Relaxed point defects in Sr3MnFeO6 (Cmcm)

Each is one defect in a periodic cell, named by the atoms that it adds and removes. Nearby atoms may have rearranged, and its site needn't be the most stable one. Unless it was free, the lattice is the bulk crystal's, which may come from another functional.

One interstitial O atom (Fe4Mn4O25Sr12), relaxed in r2SCAN+U with the lattice free:
45
Lattice="0 0.0112 -10.9368 5.4658 0.0112 -10.9368 8.1988 -10.0644 -10.9266" pbc="T T T"
Mn 10.991 -6.879 -28.726
Sr 10.991 -8.624 -25.962
O 9.641 -6.636 -24.633
O 10.991 -8.914 -23.3
Mn 10.991 -6.884 -23.272
Sr 8.258 -4.967 -23.26
O 9.638 -6.662 -21.908
O 6.894 -3.28 -21.907
O 8.258 -8.952 -20.615
Sr 10.991 -8.632 -20.562
Fe 8.258 -7.081 -20.534
Sr 5.525 -1.336 -20.518
O 6.893 -6.815 -19.151
O 9.622 -6.815 -19.151
O 6.945 -3.177 -19.216
O 10.991 -8.814 -17.781
Sr 8.258 -8.65 -17.797
Sr 8.258 -4.985 -17.8
Fe 5.525 -3.05 -17.838
O 5.525 -1.076 -17.786
O 5.525 -5.019 -17.734
O 6.896 -6.854 -16.419
O 9.62 -6.855 -16.419
O 4.073 -3.124 -16.339
O 6.976 -3.124 -16.339
Sr 5.525 -4.988 -15.185
Sr 5.525 -1.344 -15.102
O 8.258 -8.979 -14.963
Fe 8.258 -7.099 -15.029
O 2.792 -1.09 -14.98
O 6.874 -6.647 -13.696
O 4.13 -3.273 -13.736
O 6.919 -3.273 -13.736
Sr 8.258 -8.653 -12.315
Fe 5.525 -2.921 -12.343
O 5.525 -1.053 -12.342
Sr 2.792 -1.276 -12.243
O 6.877 -6.673 -10.971
O 4.156 -3.291 -10.971
O 2.792 -0.985 -9.651
Mn 2.792 -3.02 -9.626
Sr 5.525 -4.997 -9.477
O 4.105 -3.188 -8.279
Sr 2.792 -1.306 -6.958
Mn 2.792 -2.894 -4.098
